Relaxed structures from a DFT study of these cases:
- the etch reaction MgO(s) + 2 Hhfac(g) → Mg(hfac)2(g) + H2O(g) of bulk MgO (Fm-3m)
- a top Mg atom (originally bonded to 5 O) carrying 2 hfac (the surface has 2 H on its O atoms) on bare MgO(100)
- a top Mg atom (originally bonded to 5 O) carrying 1 hfac (the surface has 1 H on its O atoms) on bare MgO(100)
- the reaction Mg* + 2 Hhfac(g) → Mg vacancy holding 2 H + Mg(hfac)2(g) at a top Mg atom (originally bonded to 5 O) on bare MgO(100)
- the reaction Mg(hfac)* + Hhfac(g) → Mg(hfac)2* + H* (on O) at a top Mg atom (originally bonded to 5 O) on bare MgO(100)
- the reaction Mg(hfac)2* + 2 H* (on O) → Mg vacancy holding 2 H + Mg(hfac)2(g) at a top Mg atom (originally bonded to 5 O) on bare MgO(100)

They can include metastable forms and reference structures, such as a clean host or a free molecule. Learned potentials proposed many of the starting structures, and made any amorphous part.

A slab (C10F12H4Mg48O52), relaxed in r2SCAN+rVV10 with the first 32 atoms held:
126
Lattice="11.8655 0 0 0 11.8655 0 0 0 25" pbc="T T F"
O 1.464 1.476 6
O 4.431 1.476 6
O 7.397 1.476 6
O 10.364 1.476 6
Mg 2.948 2.96 6.04
Mg 5.915 2.96 6.04
Mg 8.881 2.96 6.04
Mg 11.847 2.96 6.04
O 1.464 4.442 6
O 4.431 4.442 6
O 7.397 4.442 6
O 10.364 4.442 6
Mg 2.948 5.926 6.04
Mg 5.915 5.926 6.04
Mg 8.881 5.926 6.04
Mg 11.847 5.926 6.04
O 1.464 7.408 6
O 4.431 7.408 6
O 7.397 7.408 6
O 10.364 7.408 6
Mg 2.948 8.892 6.04
Mg 5.915 8.892 6.04
Mg 8.881 8.892 6.04
Mg 11.847 8.892 6.04
O 1.464 10.375 6
O 4.431 10.375 6
O 7.397 10.375 6
O 10.364 10.375 6
Mg 2.948 11.859 6.04
Mg 5.915 11.859 6.04
Mg 8.881 11.859 6.04
Mg 11.847 11.859 6.04
O 2.945 0.002 8.125
O 5.91 0.008 8.144
Mg 1.461 1.457 8.113
Mg 10.361 1.461 8.11
O 5.909 2.979 8.052
O 8.881 2.97 8.142
O 11.853 2.962 8.116
Mg 1.468 4.444 8.123
Mg 4.473 4.405 8.107
Mg 7.367 4.405 8.093
Mg 10.355 4.434 8.12
O 5.907 5.926 8.139
O 8.867 5.914 8.137
O 11.847 5.923 8.125
Mg 1.456 7.414 8.113
Mg 4.42 7.423 8.112
Mg 7.405 7.421 8.109
Mg 10.365 7.414 8.112
O 2.935 8.884 8.109
O 5.918 8.888 8.118
O 8.884 8.882 8.117
O 11.843 8.886 8.114
Mg 1.458 10.374 8.111
Mg 4.431 10.39 8.119
Mg 7.401 10.387 8.119
Mg 10.363 10.374 8.113
O 8.893 11.847 8.108
O 11.849 11.849 8.114
Mg 4.478 1.511 8.178
Mg 7.365 1.518 8.191
O 2.965 2.966 8.162
O 2.96 5.91 8.154
Mg 5.964 0.013 10.212
O 1.435 1.462 10.229
O 10.404 1.463 10.222
Mg 2.867 2.897 10.189
Mg 8.938 2.859 10.224
Mg 11.836 2.944 10.188
O 10.348 4.442 10.236
Mg 11.834 5.922 10.203
Mg 2.871 6.009 10.235
Mg 8.937 5.966 10.194
Mg 5.915 6.066 10.161
O 1.44 7.42 10.235
O 4.419 7.436 10.239
O 7.416 7.397 10.234
O 10.369 7.409 10.241
Mg 2.946 8.912 10.19
Mg 5.899 8.94 10.217
Mg 8.881 8.899 10.205
Mg 11.84 8.896 10.198
O 1.448 10.36 10.233
O 4.411 10.361 10.18
O 7.406 10.355 10.231
O 10.363 10.36 10.23
Mg 2.908 11.793 10.204
Mg 8.904 11.834 10.191
Mg 11.837 11.847 10.216
O 7.514 1.406 10.263
O 1.462 4.431 10.263
O 7.376 4.508 10.271
O 4.384 4.606 10.318
O 4.314 1.399 10.399
H 6.84 3.722 10.472
H 4.62 4.181 11.149
Mg 4.635 1.516 12.3
O 5.627 11.613 12.536
F 11.641 0.05 12.639
O 3.545 3.226 12.609
F 8.943 3.411 12.61
F 6.205 9.057 12.641
F 2.743 5.73 12.672
O 2.923 0.579 12.944
F 8.31 9.515 12.969
C 6.755 11.355 13.029
O 6.311 2.331 13.093
C 2.396 3.402 13.11
F 0.72 5.122 13.197
C 1.83 1.057 13.311
C 7.054 9.868 13.296
C 7.709 0.421 13.423
C 7.401 1.785 13.379
C 2.015 4.863 13.409
C 1.494 2.412 13.468
C 0.717 0.035 13.626
C 8.525 2.77 13.738
F 1.182 10.665 13.719
H 8.674 0.096 13.78
H 0.521 2.679 13.856
F 9.606 2.181 14.267
F 8.104 3.705 14.586
F 6.902 9.615 14.606
F 2.28 5.136 14.695
F 0.076 0.34 14.762

A slab (C10F12H4Mg48O52), relaxed in r2SCAN+rVV10 with the first 32 atoms held:
126
Lattice="11.8655 0 0 0 11.8655 0 0 0 25" pbc="T T F"
O 1.464 1.476 6
O 4.431 1.476 6
O 7.397 1.476 6
O 10.364 1.476 6
Mg 2.948 2.96 6.04
Mg 5.915 2.96 6.04
Mg 8.881 2.96 6.04
Mg 11.847 2.96 6.04
O 1.464 4.442 6
O 4.431 4.442 6
O 7.397 4.442 6
O 10.364 4.442 6
Mg 2.948 5.926 6.04
Mg 5.915 5.926 6.04
Mg 8.881 5.926 6.04
Mg 11.847 5.926 6.04
O 1.464 7.408 6
O 4.431 7.408 6
O 7.397 7.408 6
O 10.364 7.408 6
Mg 2.948 8.892 6.04
Mg 5.915 8.892 6.04
Mg 8.881 8.892 6.04
Mg 11.847 8.892 6.04
O 1.464 10.375 6
O 4.431 10.375 6
O 7.397 10.375 6
O 10.364 10.375 6
Mg 2.948 11.859 6.04
Mg 5.915 11.859 6.04
Mg 8.881 11.859 6.04
Mg 11.847 11.859 6.04
O 2.946 0.002 8.124
O 5.91 0.008 8.145
Mg 1.46 1.457 8.114
Mg 10.361 1.461 8.11
O 5.909 2.979 8.052
O 8.88 2.97 8.142
O 11.853 2.962 8.116
Mg 1.468 4.444 8.122
Mg 4.473 4.405 8.108
Mg 7.366 4.405 8.094
Mg 10.355 4.434 8.12
O 5.907 5.926 8.139
O 8.866 5.914 8.137
O 11.847 5.923 8.125
Mg 1.456 7.415 8.113
Mg 4.42 7.424 8.112
Mg 7.404 7.421 8.11
Mg 10.366 7.413 8.112
O 2.936 8.885 8.109
O 5.918 8.888 8.118
O 8.884 8.882 8.117
O 11.843 8.886 8.113
Mg 1.459 10.374 8.111
Mg 4.431 10.39 8.119
Mg 7.401 10.387 8.119
Mg 10.363 10.373 8.112
O 8.893 11.846 8.108
O 11.849 11.849 8.113
Mg 4.478 1.511 8.175
Mg 7.365 1.517 8.191
O 2.965 2.966 8.162
O 2.959 5.911 8.152
Mg 5.964 0.013 10.212
O 1.435 1.462 10.226
O 10.405 1.462 10.221
Mg 2.865 2.897 10.187
Mg 8.937 2.857 10.224
Mg 11.835 2.944 10.187
O 10.348 4.441 10.236
Mg 11.835 5.921 10.204
Mg 2.871 6.01 10.233
Mg 8.937 5.965 10.194
Mg 5.915 6.066 10.162
O 1.44 7.421 10.235
O 4.419 7.436 10.238
O 7.416 7.397 10.235
O 10.369 7.408 10.241
Mg 2.946 8.913 10.19
Mg 5.899 8.94 10.217
Mg 8.882 8.899 10.204
Mg 11.84 8.896 10.198
O 1.447 10.36 10.232
O 4.411 10.362 10.181
O 7.407 10.354 10.231
O 10.364 10.359 10.229
Mg 2.908 11.793 10.203
Mg 8.904 11.833 10.188
Mg 11.836 11.846 10.215
O 7.515 1.405 10.262
O 1.461 4.431 10.26
O 7.375 4.506 10.271
O 4.383 4.608 10.315
O 4.312 1.4 10.398
H 6.84 3.721 10.472
H 4.613 4.184 11.149
Mg 4.631 1.524 12.297
O 5.624 11.624 12.536
F 11.643 0.055 12.644
O 3.538 3.232 12.603
F 8.961 3.393 12.602
F 6.201 9.069 12.643
F 2.741 5.734 12.668
O 2.923 0.586 12.947
F 8.303 9.529 12.991
C 6.748 11.367 13.037
O 6.303 2.345 13.088
C 2.391 3.408 13.109
F 0.713 5.127 13.18
C 1.831 1.062 13.318
C 7.044 9.88 13.306
C 7.697 0.435 13.438
C 7.39 1.799 13.384
C 2.008 4.869 13.402
C 1.492 2.417 13.474
C 0.719 0.039 13.632
C 8.514 2.787 13.739
F 1.186 10.67 13.723
H 8.661 0.111 13.802
H 0.521 2.684 13.866
F 9.579 2.205 14.305
F 8.084 3.749 14.551
F 6.879 9.626 14.614
F 2.262 5.146 14.69
F 0.078 0.341 14.769

A slab (C10F12H4Mg48O52), relaxed in r2SCAN+rVV10 with the first 32 atoms held:
126
Lattice="11.8655 0 0 0 11.8655 0 0 0 25" pbc="T T F"
O 1.464 1.476 6
O 4.431 1.476 6
O 7.397 1.476 6
O 10.364 1.476 6
Mg 2.948 2.96 6.04
Mg 5.915 2.96 6.04
Mg 8.881 2.96 6.04
Mg 11.847 2.96 6.04
O 1.464 4.442 6
O 4.431 4.442 6
O 7.397 4.442 6
O 10.364 4.442 6
Mg 2.948 5.926 6.04
Mg 5.915 5.926 6.04
Mg 8.881 5.926 6.04
Mg 11.847 5.926 6.04
O 1.464 7.408 6
O 4.431 7.408 6
O 7.397 7.408 6
O 10.364 7.408 6
Mg 2.948 8.892 6.04
Mg 5.915 8.892 6.04
Mg 8.881 8.892 6.04
Mg 11.847 8.892 6.04
O 1.464 10.375 6
O 4.431 10.375 6
O 7.397 10.375 6
O 10.364 10.375 6
Mg 2.948 11.859 6.04
Mg 5.915 11.859 6.04
Mg 8.881 11.859 6.04
Mg 11.847 11.859 6.04
Mg 1.47 1.469 8.115
Mg 10.364 1.469 8.112
O 5.919 2.98 8.059
O 8.868 2.979 8.15
O 11.847 2.961 8.12
Mg 1.472 4.438 8.123
Mg 4.472 4.406 8.126
Mg 7.356 4.409 8.1
Mg 10.362 4.444 8.122
O 2.957 5.918 8.132
O 8.865 5.912 8.143
O 11.847 5.93 8.119
Mg 1.457 7.42 8.104
Mg 4.431 7.409 8.124
Mg 7.398 7.412 8.127
Mg 10.369 7.422 8.109
O 2.937 8.885 8.107
O 5.915 8.881 8.114
O 8.89 8.889 8.112
O 11.846 8.896 8.113
Mg 1.464 10.38 8.112
Mg 4.422 10.374 8.102
Mg 7.403 10.377 8.106
Mg 10.364 10.379 8.113
O 5.915 11.845 8.124
O 2.942 11.858 8.116
O 8.886 11.863 8.115
O 11.846 11.858 8.115
Mg 4.475 1.504 8.161
Mg 7.351 1.505 8.164
O 2.956 2.97 8.151
O 5.922 5.907 8.19
O 4.4 1.42 10.235
O 7.444 1.442 10.243
O 1.45 1.466 10.235
O 10.38 1.472 10.236
Mg 2.903 2.888 10.222
Mg 8.937 2.904 10.196
Mg 11.85 2.961 10.207
O 10.368 4.451 10.232
Mg 11.847 5.926 10.199
Mg 2.867 6.007 10.182
Mg 8.962 6.011 10.197
O 1.444 7.427 10.23
O 4.406 7.437 10.235
O 7.422 7.438 10.229
O 10.384 7.43 10.234
Mg 2.943 8.91 10.189
Mg 5.913 8.903 10.209
Mg 8.882 8.915 10.204
Mg 11.846 8.907 10.197
O 4.411 10.341 10.192
O 1.459 10.374 10.233
O 7.41 10.359 10.206
O 10.367 10.379 10.233
Mg 5.893 11.723 10.197
Mg 2.943 11.833 10.197
Mg 8.889 11.843 10.186
Mg 11.849 11.858 10.2
O 1.463 4.447 10.251
O 4.324 4.56 10.289
Mg 5.915 6.07 10.315
O 7.504 4.543 10.425
Mg 5.902 2.249 11.238
H 4.529 4.352 11.216
H 7.377 4.401 11.376
O 5.995 0.397 12.321
O 5.831 5.611 12.389
O 4.443 3.117 12.491
O 7.25 2.922 12.672
F 6.045 9.702 12.828
C 6.884 0.053 13.129
F 9.91 3.485 13.234
F 8.183 9.92 13.172
C 7.931 2.237 13.475
C 6.969 10.417 13.481
C 5.654 5.535 13.614
C 4.371 3.45 13.709
C 7.828 0.876 13.754
F 7.289 7.243 13.854
F 2.456 2.087 13.966
C 9.035 3.05 14.168
C 4.931 4.556 14.322
H 8.51 0.437 14.467
C 6.242 6.683 14.463
C 3.596 2.445 14.574
F 5.301 7.63 14.639
F 4.336 1.332 14.742
F 8.515 4.132 14.762
F 6.783 10.229 14.795
F 9.722 2.362 15.083
H 4.82 4.672 15.39
F 6.636 6.274 15.677
F 3.287 2.915 15.789

A slab (C10F12H4Mg48O52), relaxed in r2SCAN+rVV10 with the first 32 atoms held:
126
Lattice="11.8655 0 0 0 11.8655 0 0 0 25" pbc="T T F"
O 1.464 1.476 6
O 4.431 1.476 6
O 7.397 1.476 6
O 10.364 1.476 6
Mg 2.948 2.96 6.04
Mg 5.915 2.96 6.04
Mg 8.881 2.96 6.04
Mg 11.847 2.96 6.04
O 1.464 4.442 6
O 4.431 4.442 6
O 7.397 4.442 6
O 10.364 4.442 6
Mg 2.948 5.926 6.04
Mg 5.915 5.926 6.04
Mg 8.881 5.926 6.04
Mg 11.847 5.926 6.04
O 1.464 7.408 6
O 4.431 7.408 6
O 7.397 7.408 6
O 10.364 7.408 6
Mg 2.948 8.892 6.04
Mg 5.915 8.892 6.04
Mg 8.881 8.892 6.04
Mg 11.847 8.892 6.04
O 1.464 10.375 6
O 4.431 10.375 6
O 7.397 10.375 6
O 10.364 10.375 6
Mg 2.948 11.859 6.04
Mg 5.915 11.859 6.04
Mg 8.881 11.859 6.04
Mg 11.847 11.859 6.04
O 2.958 0.013 8.138
O 5.889 0.006 8.135
Mg 1.44 1.462 8.118
Mg 4.448 1.469 8.078
Mg 7.411 1.474 8.124
Mg 10.351 1.482 8.12
O 8.878 2.967 8.111
O 11.86 2.962 8.121
Mg 7.408 4.448 8.144
Mg 10.347 4.436 8.125
Mg 1.44 4.451 8.114
Mg 4.451 4.452 8.084
O 2.957 5.903 8.138
O 8.882 5.932 8.112
O 11.853 5.929 8.112
Mg 1.452 7.42 8.108
Mg 4.447 7.408 8.135
Mg 7.405 7.415 8.127
Mg 10.357 7.413 8.114
O 2.945 8.889 8.117
O 5.91 8.889 8.119
O 8.891 8.888 8.104
O 11.851 8.889 8.108
Mg 1.452 10.366 8.112
Mg 4.444 10.372 8.13
Mg 7.408 10.37 8.114
Mg 10.361 10.373 8.114
O 8.889 11.853 8.094
O 11.857 11.854 8.112
O 2.973 2.959 8.16
O 5.87 2.965 8.18
O 5.897 5.911 8.154
O 7.401 1.456 10.133
O 1.457 1.46 10.234
O 10.373 1.465 10.19
Mg 2.78 2.953 10.177
Mg 11.791 2.961 10.234
O 1.448 4.458 10.242
O 7.406 4.469 10.212
O 10.367 4.458 10.215
Mg 8.898 5.935 10.203
Mg 11.817 5.932 10.198
Mg 2.873 6.007 10.186
O 1.449 7.421 10.228
O 4.417 7.397 10.235
O 7.429 7.439 10.212
O 10.373 7.411 10.228
Mg 2.953 8.89 10.201
Mg 5.928 8.901 10.233
Mg 8.895 8.897 10.225
Mg 11.834 8.894 10.195
O 1.453 10.356 10.23
O 4.42 10.374 10.224
O 7.431 10.355 10.166
O 10.379 10.37 10.209
Mg 2.88 11.767 10.196
Mg 8.9 11.854 10.18
Mg 11.822 11.85 10.221
Mg 6.109 2.953 10.31
Mg 8.896 2.963 10.325
Mg 6.018 6.036 10.349
Mg 6.003 11.775 10.295
O 4.348 1.425 10.378
O 4.319 4.411 10.362
H 4.521 1.589 11.331
H 4.575 4.449 11.303
O 5.253 2.821 12.312
O 6.444 0.121 12.386
O 8.687 2.499 12.443
O 5.798 5.583 12.381
F 11.336 2.713 12.607
F 8.521 9.249 12.595
F 6.34 9.357 12.604
F 11.548 0.552 12.741
C 7.514 11.461 12.728
C 9.271 1.455 12.763
C 8.806 0.13 12.902
C 10.779 1.6 13.139
C 7.455 9.948 13.079
H 9.552 11.281 13.224
C 6.125 5.279 13.547
C 5.406 2.955 13.551
F 4.154 0.94 13.749
F 7.796 6.933 13.687
C 5.92 4.064 14.207
C 4.922 1.791 14.442
C 6.756 6.418 14.362
F 7.459 9.782 14.403
F 10.917 1.697 14.464
F 5.858 7.397 14.556
F 5.945 1.113 14.976
H 6.107 4.005 15.268
F 4.179 2.258 15.463
F 7.203 6.033 15.564

A slab (C10F12H4Mg48O52), relaxed in r2SCAN+rVV10 with the first 32 atoms held:
126
Lattice="11.8655 0 0 0 11.8655 0 0 0 25" pbc="T T F"
O 1.464 1.476 6
O 4.431 1.476 6
O 7.397 1.476 6
O 10.364 1.476 6
Mg 2.948 2.96 6.04
Mg 5.915 2.96 6.04
Mg 8.881 2.96 6.04
Mg 11.847 2.96 6.04
O 1.464 4.442 6
O 4.431 4.442 6
O 7.397 4.442 6
O 10.364 4.442 6
Mg 2.948 5.926 6.04
Mg 5.915 5.926 6.04
Mg 8.881 5.926 6.04
Mg 11.847 5.926 6.04
O 1.464 7.408 6
O 4.431 7.408 6
O 7.397 7.408 6
O 10.364 7.408 6
Mg 2.948 8.892 6.04
Mg 5.915 8.892 6.04
Mg 8.881 8.892 6.04
Mg 11.847 8.892 6.04
O 1.464 10.375 6
O 4.431 10.375 6
O 7.397 10.375 6
O 10.364 10.375 6
Mg 2.948 11.859 6.04
Mg 5.915 11.859 6.04
Mg 8.881 11.859 6.04
Mg 11.847 11.859 6.04
O 2.965 0.013 8.133
Mg 1.47 1.481 8.122
Mg 4.469 1.511 8.095
Mg 10.369 1.462 8.108
O 5.902 2.965 8.056
O 8.883 2.953 8.13
O 11.848 2.957 8.121
Mg 7.363 4.395 8.097
Mg 10.351 4.436 8.126
Mg 1.453 4.457 8.109
O 2.949 5.931 8.13
O 8.861 5.91 8.146
O 11.832 5.934 8.112
Mg 1.457 7.42 8.114
Mg 4.419 7.417 8.115
Mg 7.399 7.399 8.123
Mg 10.36 7.408 8.114
O 2.946 8.904 8.121
O 5.915 8.888 8.117
O 8.884 8.877 8.118
O 11.846 8.894 8.114
Mg 1.465 10.376 8.111
Mg 4.441 10.389 8.123
Mg 7.412 10.374 8.11
Mg 10.369 10.371 8.113
O 8.898 11.841 8.112
O 5.917 11.861 8.142
O 11.862 11.856 8.117
Mg 7.365 1.505 8.182
O 2.956 2.972 8.154
Mg 4.459 4.411 8.161
O 5.902 5.915 8.154
O 1.502 1.472 10.247
O 10.414 1.456 10.224
Mg 8.925 2.853 10.192
Mg 2.843 3.028 10.215
Mg 11.834 2.968 10.219
O 1.413 4.478 10.187
O 7.442 4.459 10.215
Mg 11.832 5.93 10.194
Mg 2.874 5.998 10.202
Mg 5.877 5.992 10.202
Mg 8.929 5.956 10.238
O 1.445 7.435 10.233
O 4.419 7.449 10.232
O 10.366 7.413 10.235
Mg 2.945 8.916 10.218
Mg 5.913 8.905 10.186
Mg 8.886 8.887 10.202
Mg 11.846 8.897 10.197
O 7.42 10.322 10.221
O 1.464 10.382 10.225
O 4.442 10.412 10.236
O 10.379 10.362 10.24
Mg 2.92 11.814 10.189
Mg 6.025 11.815 10.228
Mg 8.918 11.825 10.197
Mg 11.857 11.854 10.202
O 7.494 1.385 10.262
O 4.406 1.477 10.264
O 10.336 4.432 10.25
O 7.389 7.386 10.251
H 5.139 2.089 10.428
O 4.327 4.545 10.417
H 6.851 3.781 10.571
Mg 4.468 4.362 12.338
O 2.749 3.268 12.551
O 6.159 5.473 12.579
F 2.898 9.138 12.614
F 6.081 11.566 12.64
F 0.224 2.592 12.697
F 8.663 6.218 12.696
F 0.774 0.506 13.002
O 3.517 6.055 12.962
C 2.545 2.136 13.063
O 5.359 2.695 13.053
C 6.336 6.608 13.094
F 8.068 8.276 13.092
C 1.072 1.773 13.337
C 3.993 7.15 13.336
C 4.875 1.595 13.395
C 7.8 6.993 13.379
C 3.522 1.233 13.47
C 5.341 7.5 13.482
C 5.9 0.497 13.735
C 2.962 8.253 13.653
F 1.747 7.766 13.84
H 3.242 0.266 13.863
H 5.605 8.469 13.883
F 7.079 0.994 14.069
F 0.827 1.903 14.652
F 8.061 6.811 14.683
F 3.31 8.969 14.731
F 5.478 11.556 14.719

A slab (C10F12H4Mg48O52), relaxed in r2SCAN+rVV10 with the first 32 atoms held:
126
Lattice="11.8655 0 0 0 11.8655 0 0 0 25" pbc="T T F"
O 1.464 1.476 6
O 4.431 1.476 6
O 7.397 1.476 6
O 10.364 1.476 6
Mg 2.948 2.96 6.04
Mg 5.915 2.96 6.04
Mg 8.881 2.96 6.04
Mg 11.847 2.96 6.04
O 1.464 4.442 6
O 4.431 4.442 6
O 7.397 4.442 6
O 10.364 4.442 6
Mg 2.948 5.926 6.04
Mg 5.915 5.926 6.04
Mg 8.881 5.926 6.04
Mg 11.847 5.926 6.04
O 1.464 7.408 6
O 4.431 7.408 6
O 7.397 7.408 6
O 10.364 7.408 6
Mg 2.948 8.892 6.04
Mg 5.915 8.892 6.04
Mg 8.881 8.892 6.04
Mg 11.847 8.892 6.04
O 1.464 10.375 6
O 4.431 10.375 6
O 7.397 10.375 6
O 10.364 10.375 6
Mg 2.948 11.859 6.04
Mg 5.915 11.859 6.04
Mg 8.881 11.859 6.04
Mg 11.847 11.859 6.04
O 2.961 0.01 8.144
O 5.912 0 8.148
Mg 1.465 1.474 8.124
Mg 4.476 1.521 8.122
Mg 10.36 1.461 8.108
O 5.91 2.971 8.055
O 8.875 2.955 8.133
O 11.844 2.958 8.12
Mg 1.457 4.449 8.117
Mg 7.367 4.408 8.081
Mg 10.35 4.435 8.123
O 2.95 5.923 8.133
O 5.906 5.918 8.14
O 8.867 5.912 8.133
O 11.839 5.926 8.117
Mg 1.461 7.414 8.117
Mg 4.423 7.419 8.106
Mg 7.402 7.407 8.112
Mg 10.367 7.409 8.109
O 2.942 8.9 8.121
O 5.917 8.895 8.109
O 8.888 8.881 8.11
O 11.851 8.89 8.116
Mg 1.465 10.371 8.114
Mg 4.433 10.388 8.127
Mg 7.41 10.376 8.108
Mg 10.367 10.37 8.112
O 8.889 11.845 8.115
O 11.855 11.85 8.114
Mg 7.36 1.509 8.184
O 2.956 2.969 8.165
Mg 4.465 4.408 8.168
O 1.454 1.467 10.236
O 10.388 1.451 10.214
Mg 8.911 2.863 10.195
Mg 11.814 2.949 10.214
Mg 2.835 2.989 10.223
O 10.32 4.434 10.243
O 1.419 4.456 10.227
O 7.401 4.461 10.217
Mg 11.834 5.923 10.193
Mg 2.911 5.991 10.2
Mg 5.889 6.024 10.182
Mg 8.931 5.971 10.213
O 1.455 7.412 10.248
O 4.433 7.449 10.199
O 7.404 7.39 10.217
O 10.376 7.413 10.22
Mg 2.956 8.898 10.223
Mg 5.918 8.901 10.186
Mg 8.886 8.886 10.187
Mg 11.846 8.889 10.204
O 7.419 10.325 10.215
O 1.457 10.364 10.241
O 4.437 10.389 10.244
O 10.375 10.36 10.237
Mg 2.893 11.8 10.217
Mg 6.004 11.805 10.216
Mg 8.913 11.821 10.204
Mg 11.843 11.852 10.194
O 4.327 1.415 10.279
O 7.483 1.388 10.293
H 6.755 3.753 10.371
O 4.353 4.549 10.42
H 4.9 1.894 10.892
Mg 4.55 4.35 12.335
F 6.129 0.004 12.528
F 8.941 6.26 12.543
O 5.484 2.565 12.613
F 11.573 2.81 12.568
O 2.822 3.355 12.747
O 3.5 6.029 12.837
C 6.669 2.301 12.923
O 6.308 5.165 12.91
F 2.611 8.497 12.908
F 8.217 0.446 12.992
C 6.955 0.821 13.222
C 7.672 3.23 13.226
C 7.388 4.593 13.217
C 1.76 3.799 13.254
C 2.334 6.153 13.277
F 0.588 7.798 13.284
C 0.668 2.751 13.54
H 8.648 2.885 13.533
F 1.144 1.516 13.559
C 1.435 5.12 13.555
C 8.516 5.551 13.627
C 1.882 7.597 13.58
H 0.464 5.347 13.971
F 9.593 4.927 14.121
F 6.701 0.595 14.521
F 8.096 6.435 14.526
F 0.039 2.985 14.698
F 2.04 7.849 14.891
